Relaxed crystal structures

ZnTi4N5 (I4/m), relaxed in r2SCAN:
{"group": "I4/m", "cell": {"a": 6.736, "c": 4.212}, "sites": [["Zn", "2a", 0, 0, 0], ["Ti", "8h", 0.2005, 0.3947, 0], ["N", "2b", 0, 0, 0.5], ["N", "8h", 0.3065, 0.0993, 0]]}

Ti4ZnB6 (Cmmm), relaxed in r2SCAN:
{"group": "Cmmm", "cell": {"a": 3.026, "b": 21.774, "c": 3.23}, "sites": [["Zn", "2a", 0, 0, 0], ["Ti", "4j", 0, 0.4276, 0.5], ["Ti", "4j", 0, 0.1896, 0.5], ["B", "4i", 0, 0.1091, 0], ["B", "4i", 0, 0.3509, 0], ["B", "4i", 0, 0.2699, 0]]}

Ti4ZnB4 (Immm), relaxed in r2SCAN:
{"group": "Immm", "cell": {"a": 3.037, "b": 19.675, "c": 3.273}, "sites": [["Zn", "2a", 0, 0, 0], ["Ti", "4g", 0, 0.4194, 0], ["Ti", "4h", 0, 0.2047, 0.5], ["B", "4g", 0, 0.1199, 0], ["B", "4h", 0, 0.3331, 0.5]]}

Ti4ZnB6 (P-6m2), relaxed in r2SCAN:
{"group": "P-6m2", "cell": {"a": 3.014, "c": 14.092}, "sites": [["Zn", "1c", "1/3", "2/3", 0], ["Ti", "2g", 0, 0, 0.1599], ["Ti", "2g", 0, 0, 0.3846], ["B", "2h", "1/3", "2/3", 0.2702], ["B", "2i", "2/3", "1/3", 0.2692], ["B", "1d", "1/3", "2/3", 0.5], ["B", "1f", "2/3", "1/3", 0.5]]}

Ti5ZnB4N (Pmmm), relaxed in r2SCAN:
{"group": "Pmmm", "cell": {"a": 3.023, "b": 12.09, "c": 3.205}, "sites": [["Zn", "1a", 0, 0, 0], ["Ti", "2p", 0.5, 0.1326, 0.5], ["Ti", "2n", 0, 0.3354, 0.5], ["Ti", "1f", 0.5, 0.5, 0], ["B", "2m", 0, 0.1983, 0], ["B", "2o", 0.5, 0.2747, 0], ["N", "1g", 0, 0.5, 0.5]]}

ScTi4ZnB4N (Pmmm), relaxed in r2SCAN:
{"group": "Pmmm", "cell": {"a": 3.063, "b": 12.084, "c": 3.274}, "sites": [["Zn", "1a", 0, 0, 0], ["Ti", "2p", 0.5, 0.1311, 0.5], ["Ti", "2n", 0, 0.3307, 0.5], ["Sc", "1f", 0.5, 0.5, 0], ["B", "2m", 0, 0.195, 0], ["B", "2o", 0.5, 0.2717, 0], ["N", "1g", 0, 0.5, 0.5]]}

Ti4Be2ZnB4 (Cmmm), relaxed in PBEsol:
{"group": "Cmmm", "cell": {"a": 3.16, "b": 22.07, "c": 3.211}, "sites": [["Zn", "2a", 0, 0, 0], ["Ti", "4j", 0, 0.4273, 0.5], ["Ti", "4j", 0, 0.1913, 0.5], ["Be", "4i", 0, 0.1076, 0], ["B", "4i", 0, 0.3483, 0], ["B", "4i", 0, 0.27, 0]]}

Ti5ZnB3N2 (Cmcm), relaxed in r2SCAN:
{"group": "Cmcm", "cell": {"a": 3.14, "b": 48.533, "c": 3.008}, "sites": [["Zn", "4c", 0, 0.0595, 0.25], ["Ti", "4c", 0, 0.4742, 0.25], ["Ti", "4c", 0, 0.4069, 0.25], ["Ti", "4c", 0, 0.6441, 0.25], ["Ti", "4c", 0, 0.8146, 0.25], ["Ti", "4c", 0, 0.7275, 0.25], ["B", "4c", 0, 0.0087, 0.25], ["B", "4c", 0, 0.1097, 0.25], ["B", "4c", 0, 0.8716, 0.25], ["N", "4c", 0, 0.6858, 0.25], ["N", "4c", 0, 0.7715, 0.25]]}

Ti5ZnB3N2 (Cmcm), relaxed in PBEsol:
{"group": "Cmcm", "cell": {"a": 3.114, "b": 48.313, "c": 2.992}, "sites": [["Zn", "4c", 0, 0.0594, 0.25], ["Ti", "4c", 0, 0.4742, 0.25], ["Ti", "4c", 0, 0.4071, 0.25], ["Ti", "4c", 0, 0.6441, 0.25], ["Ti", "4c", 0, 0.8142, 0.25], ["Ti", "4c", 0, 0.7277, 0.25], ["B", "4c", 0, 0.0088, 0.25], ["B", "4c", 0, 0.1096, 0.25], ["B", "4c", 0, 0.8718, 0.25], ["N", "4c", 0, 0.6857, 0.25], ["N", "4c", 0, 0.7715, 0.25]]}

Ti4ZnSi2B4 (Cmmm), relaxed in r2SCAN:
{"group": "Cmmm", "cell": {"a": 3.246, "b": 22.954, "c": 3.347}, "sites": [["Zn", "2a", 0, 0, 0], ["Ti", "4j", 0, 0.4274, 0.5], ["Ti", "4j", 0, 0.1936, 0.5], ["Si", "4i", 0, 0.1059, 0], ["B", "4i", 0, 0.3434, 0], ["B", "4i", 0, 0.2685, 0]]}

ZnTi2N3 (C2/m), relaxed in r2SCAN:
{"group": "C2/m", "cell": {"a": 5.215, "b": 9.017, "c": 5.231, "beta": 109.41}, "sites": [["Zn", "4g", 0, 0.1658, 0], ["Ti", "2b", 0, 0.5, 0], ["Ti", "2c", 0, 0, 0.5], ["Ti", "4h", 0, 0.3305, 0.5], ["N", "4i", 0.2635, 0, 0.2618], ["N", "8j", 0.2485, 0.3378, 0.2602]]}
